Relaxed structures from a DFT study of CH2CF2 adsorbed on Ir(111)

They can include metastable forms and reference structures, such as a clean host or a free molecule. Learned potentials proposed many of the starting structures, and made any amorphous part.

A slab (C2F2H2Ir96), relaxed in rev-vdW-DF2 with the first 64 atoms held:
102
Lattice="10.9144 0 0 -5.4572 9.4522 0 0 0 27.5" pbc="T T F"
Ir 1.364 0.788 6
Ir 4.093 0.788 6
Ir 6.822 0.788 6
Ir 9.55 0.788 6
Ir 0 3.151 6
Ir 2.729 3.151 6
Ir 5.457 3.151 6
Ir 8.186 3.151 6
Ir -1.364 5.514 6
Ir 1.364 5.514 6
Ir 4.093 5.514 6
Ir 6.822 5.514 6
Ir -2.729 7.877 6
Ir 0 7.877 6
Ir 2.729 7.877 6
Ir 5.457 7.877 6
Ir 0 0 8.228
Ir 2.729 0 8.228
Ir 5.457 0 8.228
Ir 8.186 0 8.228
Ir -1.364 2.363 8.228
Ir 1.364 2.363 8.228
Ir 4.093 2.363 8.228
Ir 6.822 2.363 8.228
Ir -2.729 4.726 8.228
Ir 0 4.726 8.228
Ir 2.729 4.726 8.228
Ir 5.457 4.726 8.228
Ir -4.093 7.089 8.228
Ir -1.364 7.089 8.228
Ir 1.364 7.089 8.228
Ir 4.093 7.089 8.228
Ir 0 1.575 10.456
Ir 2.729 1.575 10.456
Ir 5.457 1.575 10.456
Ir 8.186 1.575 10.456
Ir -1.364 3.938 10.456
Ir 1.364 3.938 10.456
Ir 4.093 3.938 10.456
Ir 6.822 3.938 10.456
Ir -2.729 6.301 10.456
Ir 0 6.301 10.456
Ir 2.729 6.301 10.456
Ir 5.457 6.301 10.456
Ir -4.093 8.665 10.456
Ir -1.364 8.665 10.456
Ir 1.364 8.665 10.456
Ir 4.093 8.665 10.456
Ir 1.364 0.788 12.684
Ir 4.093 0.788 12.684
Ir 6.822 0.788 12.684
Ir 9.55 0.788 12.684
Ir 0 3.151 12.684
Ir 2.729 3.151 12.684
Ir 5.457 3.151 12.684
Ir 8.186 3.151 12.684
Ir -1.364 5.514 12.684
Ir 1.364 5.514 12.684
Ir 4.093 5.514 12.684
Ir 6.822 5.514 12.684
Ir -2.729 7.877 12.684
Ir 0 7.877 12.684
Ir 2.729 7.877 12.684
Ir 5.457 7.877 12.684
Ir 1.369 2.353 14.899
Ir 4.097 2.353 14.898
Ir 6.826 2.352 14.897
Ir 9.551 2.351 14.9
Ir -2.719 4.728 14.9
Ir 0.006 4.732 14.898
Ir 2.731 4.728 14.902
Ir 5.463 4.725 14.896
Ir -4.082 7.091 14.899
Ir -1.352 7.105 14.915
Ir 1.366 7.103 14.905
Ir 4.092 7.09 14.898
Ir -5.454 9.446 14.91
Ir -2.714 9.446 14.915
Ir 0.004 9.442 14.92
Ir 2.721 9.442 14.909
Ir 0.01 1.568 17.082
Ir 2.737 1.576 17.078
Ir 5.464 1.611 17.067
Ir 8.201 1.574 17.075
Ir -1.352 3.925 17.081
Ir 1.379 3.924 17.079
Ir 4.105 3.937 17.079
Ir 6.838 3.938 17.081
Ir -2.726 6.288 17.079
Ir 0.014 6.256 17.062
Ir 2.747 6.287 17.079
Ir 5.469 6.294 17.08
Ir -4.085 8.652 17.083
Ir 4.108 8.654 17.083
Ir -1.345 8.653 17.202
Ir 1.376 8.658 17.211
C -0.714 8.652 19.235
C 0.797 8.661 19.229
H 4.346 0.104 19.716
H -1.101 7.746 19.719
F 6.762 0.313 19.889
F 1.316 7.57 19.9

A slab (C2F2H2Ir96), relaxed in rev-vdW-DF2 with the first 64 atoms held:
102
Lattice="10.9144 0 0 -5.4572 9.4522 0 0 0 27.5" pbc="T T F"
Ir 1.364 0.788 6
Ir 4.093 0.788 6
Ir 6.822 0.788 6
Ir 9.55 0.788 6
Ir 0 3.151 6
Ir 2.729 3.151 6
Ir 5.457 3.151 6
Ir 8.186 3.151 6
Ir -1.364 5.514 6
Ir 1.364 5.514 6
Ir 4.093 5.514 6
Ir 6.822 5.514 6
Ir -2.729 7.877 6
Ir 0 7.877 6
Ir 2.729 7.877 6
Ir 5.457 7.877 6
Ir 0 0 8.228
Ir 2.729 0 8.228
Ir 5.457 0 8.228
Ir 8.186 0 8.228
Ir -1.364 2.363 8.228
Ir 1.364 2.363 8.228
Ir 4.093 2.363 8.228
Ir 6.822 2.363 8.228
Ir -2.729 4.726 8.228
Ir 0 4.726 8.228
Ir 2.729 4.726 8.228
Ir 5.457 4.726 8.228
Ir -4.093 7.089 8.228
Ir -1.364 7.089 8.228
Ir 1.364 7.089 8.228
Ir 4.093 7.089 8.228
Ir 0 1.575 10.456
Ir 2.729 1.575 10.456
Ir 5.457 1.575 10.456
Ir 8.186 1.575 10.456
Ir -1.364 3.938 10.456
Ir 1.364 3.938 10.456
Ir 4.093 3.938 10.456
Ir 6.822 3.938 10.456
Ir -2.729 6.301 10.456
Ir 0 6.301 10.456
Ir 2.729 6.301 10.456
Ir 5.457 6.301 10.456
Ir -4.093 8.665 10.456
Ir -1.364 8.665 10.456
Ir 1.364 8.665 10.456
Ir 4.093 8.665 10.456
Ir 1.364 0.788 12.684
Ir 4.093 0.788 12.684
Ir 6.822 0.788 12.684
Ir 9.55 0.788 12.684
Ir 0 3.151 12.684
Ir 2.729 3.151 12.684
Ir 5.457 3.151 12.684
Ir 8.186 3.151 12.684
Ir -1.364 5.514 12.684
Ir 1.364 5.514 12.684
Ir 4.093 5.514 12.684
Ir 6.822 5.514 12.684
Ir -2.729 7.877 12.684
Ir 0 7.877 12.684
Ir 2.729 7.877 12.684
Ir 5.457 7.877 12.684
Ir -1.356 2.365 14.9
Ir 1.369 2.369 14.898
Ir 4.094 2.365 14.902
Ir 6.827 2.361 14.896
Ir -2.718 4.726 14.899
Ir 0.011 4.74 14.907
Ir 2.73 4.744 14.913
Ir 5.457 4.727 14.899
Ir -4.088 7.084 14.91
Ir -1.35 7.083 14.912
Ir 1.368 7.079 14.921
Ir 4.086 7.078 14.913
Ir -2.724 9.443 14.903
Ir 0.004 9.443 14.898
Ir 2.733 9.44 14.897
Ir 5.459 9.44 14.897
Ir 0.011 1.561 17.081
Ir 2.74 1.562 17.08
Ir 5.467 1.575 17.078
Ir 8.202 1.573 17.082
Ir -1.36 3.925 17.077
Ir 1.376 3.893 17.062
Ir 4.112 3.924 17.082
Ir 6.833 3.931 17.08
Ir -2.717 6.289 17.083
Ir 5.475 6.29 17.083
Ir -4.085 8.656 17.082
Ir -1.358 8.665 17.077
Ir 1.374 8.701 17.067
Ir 4.105 8.662 17.075
Ir 0.014 6.293 17.214
Ir 2.735 6.292 17.199
C 0.606 6.295 19.23
C 2.116 6.296 19.235
H 2.509 5.392 19.721
H 2.509 7.202 19.716
F 0.093 5.199 19.898
F 0.092 7.394 19.893

A slab (C2F2H2Ir96), relaxed in rev-vdW-DF2 with the first 64 atoms held:
102
Lattice="10.9144 0 0 -5.4572 9.4522 0 0 0 27.5" pbc="T T F"
Ir 1.364 0.788 6
Ir 4.093 0.788 6
Ir 6.822 0.788 6
Ir 9.55 0.788 6
Ir 0 3.151 6
Ir 2.729 3.151 6
Ir 5.457 3.151 6
Ir 8.186 3.151 6
Ir -1.364 5.514 6
Ir 1.364 5.514 6
Ir 4.093 5.514 6
Ir 6.822 5.514 6
Ir -2.729 7.877 6
Ir 0 7.877 6
Ir 2.729 7.877 6
Ir 5.457 7.877 6
Ir 0 0 8.228
Ir 2.729 0 8.228
Ir 5.457 0 8.228
Ir 8.186 0 8.228
Ir -1.364 2.363 8.228
Ir 1.364 2.363 8.228
Ir 4.093 2.363 8.228
Ir 6.822 2.363 8.228
Ir -2.729 4.726 8.228
Ir 0 4.726 8.228
Ir 2.729 4.726 8.228
Ir 5.457 4.726 8.228
Ir -4.093 7.089 8.228
Ir -1.364 7.089 8.228
Ir 1.364 7.089 8.228
Ir 4.093 7.089 8.228
Ir 0 1.575 10.456
Ir 2.729 1.575 10.456
Ir 5.457 1.575 10.456
Ir 8.186 1.575 10.456
Ir -1.364 3.938 10.456
Ir 1.364 3.938 10.456
Ir 4.093 3.938 10.456
Ir 6.822 3.938 10.456
Ir -2.729 6.301 10.456
Ir 0 6.301 10.456
Ir 2.729 6.301 10.456
Ir 5.457 6.301 10.456
Ir -4.093 8.665 10.456
Ir -1.364 8.665 10.456
Ir 1.364 8.665 10.456
Ir 4.093 8.665 10.456
Ir 1.364 0.788 12.684
Ir 4.093 0.788 12.684
Ir 6.822 0.788 12.684
Ir 9.55 0.788 12.684
Ir 0 3.151 12.684
Ir 2.729 3.151 12.684
Ir 5.457 3.151 12.684
Ir 8.186 3.151 12.684
Ir -1.364 5.514 12.684
Ir 1.364 5.514 12.684
Ir 4.093 5.514 12.684
Ir 6.822 5.514 12.684
Ir -2.729 7.877 12.684
Ir 0 7.877 12.684
Ir 2.729 7.877 12.684
Ir 5.457 7.877 12.684
Ir 8.196 0.001 14.899
Ir -1.358 2.363 14.91
Ir 1.368 2.353 14.899
Ir 4.096 2.354 14.9
Ir 6.832 2.368 14.9
Ir -2.723 4.738 14.909
Ir -0.001 4.726 14.898
Ir 2.733 4.722 14.896
Ir 5.469 4.728 14.897
Ir -4.082 7.09 14.92
Ir -1.376 7.08 14.905
Ir 1.364 7.086 14.902
Ir 4.103 7.09 14.898
Ir -5.445 9.443 14.915
Ir -2.737 9.434 14.915
Ir -0.002 9.444 14.898
Ir 0.015 1.575 17.083
Ir 2.742 1.58 17.079
Ir 5.475 1.571 17.081
Ir 8.197 1.571 17.082
Ir -1.348 3.931 17.083
Ir 1.376 3.932 17.079
Ir 4.102 3.925 17.081
Ir 6.83 3.927 17.075
Ir 0.021 6.293 17.079
Ir 2.736 6.293 17.079
Ir 5.429 6.278 17.066
Ir -1.318 8.675 17.061
Ir 1.384 8.66 17.079
Ir 4.097 8.657 17.078
Ir -2.718 6.296 17.211
Ir -4.073 8.654 17.202
C -3.01 6.797 19.23
C -3.758 8.108 19.235
H 6.175 8 19.716
H -3.168 8.896 19.721
F 7.206 5.804 19.89
F -1.804 6.895 19.899
